Relaxed structures: In0.1875Ga0.8125As/Al0.8125Ga0.1875As0.8125P0.1875 on GaAs(001)

Each layer is strained to the substrate's lattice, and an alloy is one quasirandom cell.

A superlattice of the two layers (Al20As43Ga24In4P5), relaxed in r2SCAN:
96
Lattice="7.9917 0 0 0 7.9917 0 0 0 34.2195" pbc="T T T"
Ga 3.999 4.041 0.691
Ga 3.988 7.943 0.679
In 0.011 0.001 0.763
Ga 7.988 4.002 0.773
As 2.035 4.008 2.159
As 5.956 4.006 2.161
As 2.129 7.982 2.239
As 5.867 7.983 2.22
Ga 2.069 2.016 3.601
Ga 5.924 2.01 3.597
Ga 2.057 5.978 3.622
Ga 5.935 5.982 3.616
As 0 1.997 4.892
As 7.991 5.995 4.918
As 3.998 2.009 5.129
As 3.998 5.983 5.133
In 0.001 0.007 6.544
In 0 3.989 6.543
Ga 3.996 0.001 6.568
Ga 3.997 3.995 6.561
As 2.087 0.001 8.092
As 5.906 0.002 8.092
As 2.101 3.994 8.071
As 5.892 3.994 8.07
Ga 2.054 2.01 9.496
Ga 5.939 2.011 9.493
Ga 2.053 5.981 9.493
Ga 5.94 5.98 9.491
As -0.001 2.083 10.824
As -0.001 5.908 10.823
As 3.998 1.994 10.99
As 3.998 5.997 10.99
Ga 0.001 3.995 12.338
Ga 4.001 0.001 12.421
In 7.985 0 12.358
Ga 3.996 3.994 12.402
As 1.983 3.993 13.8
As 6.009 3.993 13.8
As 2.071 0.001 13.893
As 5.919 0.001 13.916
Ga 2.002 2.017 15.264
Ga 5.988 2.031 15.278
Ga 2.006 5.973 15.253
Ga 5.984 5.959 15.27
As 0.006 2.01 16.697
As 3.989 2.028 16.698
As 0.007 5.981 16.674
As 3.987 5.962 16.693
Al 0.046 4.009 18.126
Al 3.95 3.997 18.139
Al 3.996 7.989 18.068
Al 7.99 7.979 18.086
P 1.999 4.005 19.505
As 5.992 4.001 19.497
As 2.006 7.982 19.489
As 5.984 7.985 19.504
Al 1.999 2.037 20.854
Al 5.992 2.007 20.908
Al 2.038 5.955 20.889
Ga 5.95 5.981 20.939
As 0.016 2.012 22.295
As 3.978 2.012 22.297
As 0.016 5.98 22.292
P 3.976 5.977 22.292
Al 3.987 7.944 23.646
Al 0.042 4.001 23.73
Al 3.952 4.04 23.693
Al 0.005 7.986 23.683
P 2.005 4.002 25.082
As 5.985 3.999 25.081
As 2.004 7.986 25.079
As 5.985 7.988 25.08
Al 2.002 2.039 26.451
Al 5.989 2.004 26.501
Ga 1.996 5.953 26.459
Ga 5.995 5.988 26.506
As 0.016 2.012 27.904
As 3.979 2.005 27.893
As 0.017 5.981 27.907
As 3.979 5.988 27.898
Al 3.981 0.002 29.302
Al 0.045 4.003 29.35
Al 3.952 3.995 29.312
Al 0.016 7.987 29.309
P 2.023 4.005 30.7
As 5.971 4.002 30.692
As 2.003 7.984 30.743
As 5.99 7.986 30.716
Al 5.981 2.015 32.11
Al 2.013 2.06 32.077
Al 2.054 5.933 32.111
Ga 5.938 5.977 32.144
As 3.989 2.004 33.525
As 0.009 2.102 33.469
As 0.009 5.897 33.468
P 3.988 5.984 33.52
